Relaxed point defects in GeSi7 (P-43m)

Each is one defect in a periodic cell, named by the atoms that it adds and removes. Nearby atoms may have rearranged, and its site needn't be the most stable one. Unless it was free, the lattice is the bulk crystal's, which may come from another functional.

One interstitial Ge atom (Ge7Si42, charge -1, atomic moments summing to 0.4 μB), loosely relaxed in r2SCAN:
49
Lattice="-5.4686 -5.4686 5.4686 -5.4686 5.4686 5.4686 -5.4686 0 -10.9371" pbc="T T T"
Si -6.886 -1.419 -9.501
Si -9.529 -1.335 -6.873
Si -6.835 1.378 -6.856
Si -8.167 -2.67 -5.488
Ge -5.457 0.004 -5.505
Si -8.186 2.723 -5.455
Ge -10.026 4.848 -4.578
Si -6.823 -1.348 -4.095
Si -9.558 1.38 -4.085
Si -9.455 -3.9 -3.979
Si -2.787 0.091 -2.808
Si -10.969 -2.668 -2.7
Si -5.456 -2.711 -2.734
Si -8.202 0.014 -2.744
Si -13.677 0.057 -2.712
Si -10.928 2.705 -2.693
Si -4.058 -1.358 -1.418
Si -9.559 -1.34 -1.372
Si -6.852 1.401 -1.396
Si -9.531 4.098 -1.389
Si -6.799 -4.028 -1.325
Si -12.308 1.366 -1.329
Ge -5.47 -0.002 -0.056
Si -8.203 -2.69 -0.003
Ge -10.939 -0.006 0.048
Si -8.205 2.734 -0.003
Si -9.606 -4.028 1.318
Si -4.103 1.367 1.326
Si -12.343 -1.359 1.415
Si -6.848 -1.336 1.363
Si -9.558 1.4 1.389
Si -6.877 4.098 1.38
Si -10.949 -2.712 2.73
Si -5.44 -2.662 2.696
Si -8.207 0.015 2.739
Si -2.727 0.059 2.703
Si -5.486 2.706 2.69
Si -13.619 0.091 2.802
Si -6.948 -3.896 3.97
Si -9.581 -1.349 4.092
Si -6.854 1.38 4.083
Ge -6.373 4.851 4.561
Si -8.242 -2.673 5.485
Ge -10.95 0.004 5.501
Ge -5.469 0 5.463
Si -8.224 2.724 5.457
Si -6.874 -1.336 6.865
Si -9.574 1.378 6.854
Si -9.512 -1.421 9.487

One interstitial Si atom (Ge6Si43, charge +4), relaxed in r2SCAN:
49
Lattice="-5.4686 -5.4686 5.4686 -5.4686 5.4686 5.4686 -5.4686 0 -10.9371" pbc="T T T"
Si -6.885 1.369 -6.853
Si -8.239 -2.72 -5.602
Ge -5.428 0.05 -5.511
Si -8.224 2.731 -5.471
Si -9.688 -4.107 -4.093
Si -6.854 -1.245 -4.082
Si -9.57 1.377 -4.103
Si -7.419 -3.511 -3.517
Si -10.946 2.742 -2.762
Si -10.984 -2.697 -2.698
Si -8.256 0.043 -2.689
Si -2.718 0 -2.74
Si -5.457 2.729 -2.716
Si -9.564 -1.383 -1.381
Si -12.293 1.34 -1.42
Si -6.837 1.376 -1.38
Si -6.828 -4.092 -1.262
Si -4.035 -1.304 -1.304
Si -9.604 4.029 -1.332
Si -8.238 -2.694 0.035
Ge -10.931 -0.003 -0.002
Ge -5.485 0.019 0.022
Si -8.166 2.746 0.002
Si -12.27 -1.438 1.337
Si -9.506 1.343 1.348
Si -9.548 -4.098 1.409
Si -6.845 -1.37 1.383
Si -1.394 -1.377 1.392
Si -4.095 1.387 1.383
Si -6.845 4.085 1.394
Si -5.484 -2.753 2.725
Si -13.677 -0.152 2.729
Si -2.743 0.004 2.723
Si -5.466 2.724 2.73
Si -10.793 2.761 2.749
Si -8.19 -0.007 2.751
Si -4.178 -1.306 4.039
Si -6.852 -4.075 4.094
Si -9.522 -1.411 4.079
Si -6.856 1.394 4.076
Si -4.077 4.062 4.062
Ge -5.509 5.395 5.397
Si -8.2 -2.75 5.482
Ge -10.858 -0.072 5.502
Ge -5.506 0.023 5.478
Si -8.196 2.724 5.467
Si -6.864 -1.379 6.837
Si -9.545 1.399 6.853
Si -8.217 -0.016 8.198

One interstitial Si atom (Ge6Si43, charge -2), loosely relaxed in r2SCAN:
49
Lattice="-5.4686 -5.4686 5.4686 -5.4686 5.4686 5.4686 -5.4686 0 -10.9371" pbc="T T T"
Si -8.202 -0.009 -8.186
Si -6.82 1.379 -6.844
Ge -10.895 0.064 -5.503
Si -8.163 2.779 -5.519
Si -8.236 -2.688 -5.431
Ge -5.483 -0.054 -5.417
Si -9.572 -4.084 -4.11
Si -9.515 1.444 -4.113
Si -6.868 -1.415 -4.014
Si -11.815 -3.273 -3.567
Si -5.48 -2.751 -2.683
Si -2.739 -0.004 -2.732
Si -8.157 0.089 -2.747
Si -10.936 2.735 -2.737
Si -10.006 -3.27 -1.883
Si -6.89 -4.08 -1.361
Si -4.093 -1.373 -1.378
Si -12.353 1.442 -1.362
Si -6.808 1.423 -1.379
Si -9.556 4.08 -1.378
Si -9.435 -1.174 -1.271
Si -8.18 -2.675 0.048
Ge -5.455 0.003 0.01
Ge -10.982 0.064 0.038
Si -8.204 2.748 -0.002
Si -9.545 -4.093 1.377
Si -12.314 -1.392 1.389
Si -6.819 -1.351 1.435
Si -9.565 1.417 1.401
Si -4.05 1.382 1.364
Si -6.851 4.097 1.382
Si -10.924 -2.733 2.696
Si -13.69 0.002 2.73
Si -8.203 0.031 2.736
Si -5.463 2.716 2.686
Si -5.487 -2.745 2.776
Si -9.587 -1.349 4.037
Si -4.08 4.051 4.019
Si -6.867 -4.097 4.097
Si -4.104 -1.4 4.082
Si -6.846 1.417 4.073
Si -8.231 -2.676 5.426
Ge -5.46 5.412 5.423
Ge -10.955 0.003 5.459
Si -8.211 2.745 5.477
Si -6.963 -1.188 6.74
Si -9.596 1.41 6.852
Si -6.858 4.079 6.852
Si -8.249 0.074 8.22

One interstitial Si atom (Ge6Si43, charge -1, atomic moments summing to 0.3 μB), loosely relaxed in r2SCAN:
49
Lattice="-5.4686 -5.4686 5.4686 -5.4686 5.4686 5.4686 -5.4686 0 -10.9371" pbc="T T T"
Si -6.849 1.349 -6.807
Ge -10.899 0.06 -5.505
Si -8.18 2.78 -5.499
Si -8.226 -2.69 -5.442
Ge -5.467 -0.053 -5.408
Si -9.556 -4.117 -4.141
Si -9.525 1.424 -4.105
Si -6.865 -1.413 -4.021
Si -11.801 -3.297 -3.563
Si -5.472 -2.741 -2.689
Si -2.737 0.001 -2.733
Si -8.162 0.07 -2.742
Si -10.937 2.732 -2.734
Si -10.039 -3.311 -1.889
Si -6.878 -4.064 -1.356
Si -4.089 -1.369 -1.376
Si -12.346 1.421 -1.364
Si -6.813 1.415 -1.38
Si -9.558 4.083 -1.378
Si -9.439 -1.196 -1.264
Ge -5.453 0.01 0.009
Ge -10.978 0.055 0.04
Si -8.201 2.746 -0.005
Si -8.161 -2.658 0.062
Si -9.541 -4.076 1.379
Si -12.32 -1.383 1.392
Si -6.807 -1.339 1.444
Si -9.561 1.417 1.393
Si -4.056 1.401 1.36
Si -6.852 4.101 1.377
Si -10.934 -2.727 2.7
Si -13.684 0.01 2.749
Si -8.203 0.037 2.736
Si -2.732 0.002 2.728
Si -5.469 2.728 2.69
Si -5.476 -2.732 2.773
Si -9.595 -1.34 4.029
Si -4.079 4.055 4.023
Si -6.869 -4.078 4.091
Si -4.093 -1.386 4.082
Si -6.847 1.42 4.076
Si -8.244 -2.66 5.414
Ge -5.478 5.412 5.411
Ge -10.954 0.009 5.46
Si -8.211 2.745 5.476
Si -6.961 -1.196 6.734
Si -9.593 1.411 6.852
Si -6.853 4.079 6.851
Si -8.247 0.067 8.215

One interstitial Si atom (Ge12Si85, charge +2), relaxed in r2SCAN:
97
Lattice="5.4686 10.9371 5.4686 5.4686 5.4686 -10.9371 -5.4686 10.9371 -5.4686" pbc="T T T"
Si 1.328 17.848 -14.972
Si -0.005 13.671 -13.661
Si 2.739 16.408 -13.619
Si 4.078 12.317 -12.314
Si 1.366 15.018 -12.302
Si 4.061 23.246 -12.312
Si 2.722 8.216 -10.933
Ge 0.001 10.948 -10.94
Ge 5.474 10.944 -10.928
Si 2.75 13.675 -10.933
Ge 0.004 16.427 -10.934
Ge 5.471 16.409 -10.93
Si 2.73 19.149 -10.929
Ge 5.463 21.876 -10.938
Si 4.069 9.579 -9.57
Si 1.399 12.316 -9.573
Si 6.849 12.332 -9.551
Si -1.383 15.045 -9.577
Si 4.09 15.034 -9.555
Si 6.847 17.805 -9.556
Si 4.087 20.503 -9.553
Si 1.386 17.799 -9.549
Si 6.832 23.25 -9.537
Si 0.067 13.732 -8.258
Si 2.725 5.47 -8.196
Si 8.187 10.933 -8.203
Si 2.743 10.953 -8.204
Si 5.47 13.68 -8.201
Si 2.748 16.419 -8.205
Si 8.189 16.402 -8.21
Si 5.469 19.149 -8.202
Si 2.732 21.875 -8.204
Si 5.41 8.264 -8.144
Si 1.409 9.537 -6.876
Si 4.09 12.333 -6.853
Si -1.328 12.381 -6.906
Si 4.092 17.803 -6.853
Si 1.381 20.503 -6.851
Si 6.843 20.506 -6.854
Si 4.077 23.258 -6.854
Si 4.068 6.846 -6.842
Si 6.849 9.578 -6.829
Si 6.844 15.034 -6.849
Si 1.405 15.05 -6.846
Si 2.741 2.743 -5.474
Ge 0 5.472 -5.464
Si 2.743 8.202 -5.454
Si -2.735 10.928 -5.466
Ge 0.088 10.947 -5.469
Ge 5.465 10.955 -5.457
Si -2.732 13.723 -5.467
Si 2.749 13.685 -5.47
Si 8.189 13.671 -5.471
Ge 0.004 16.413 -5.482
Ge 5.47 16.415 -5.471
Ge 10.85 16.419 -5.467
Si 2.733 19.144 -5.476
Si 1.398 6.84 -4.093
Si 4.094 9.564 -4.088
Si 6.849 12.329 -4.078
Si 1.414 12.357 -4.061
Si 4.098 15.037 -4.089
Si 9.529 15.006 -4.066
Si -1.364 15.05 -4.075
Si 1.395 17.782 -4.101
Si 6.853 17.789 -4.091
Si 4.1 20.487 -4.104
Si -1.318 9.505 -4.036
Si -0.06 19.08 -2.789
Si 2.733 21.88 -2.782
Si -0.005 2.751 -2.742
Si -2.731 5.466 -2.732
Si 2.752 5.466 -2.73
Si 0.063 8.151 -2.678
Si 5.475 8.212 -2.733
Si 2.75 10.934 -2.728
Si 0.008 13.687 -2.726
Si 5.47 13.679 -2.731
Si 2.733 16.399 -2.738
Si 5.475 19.14 -2.744
Si 1.366 4.109 -1.397
Si 4.09 6.866 -1.389
Si 1.397 9.579 -1.366
Si 4.087 12.337 -1.383
Si -1.367 12.351 -1.368
Si 1.385 15.04 -1.374
Si 6.843 15.032 -1.378
Si 4.1 17.782 -1.406
Si 1.316 20.447 -1.436
Si 2.736 8.198 0.002
Ge 5.468 10.94 -0.006
Si 2.733 13.675 0
Si 2.734 19.091 -0.001
Si 4.074 9.577 1.365
Si 6.832 12.349 1.366
Si 4.079 15.037 1.371
Si 4.053 12.359 4.053
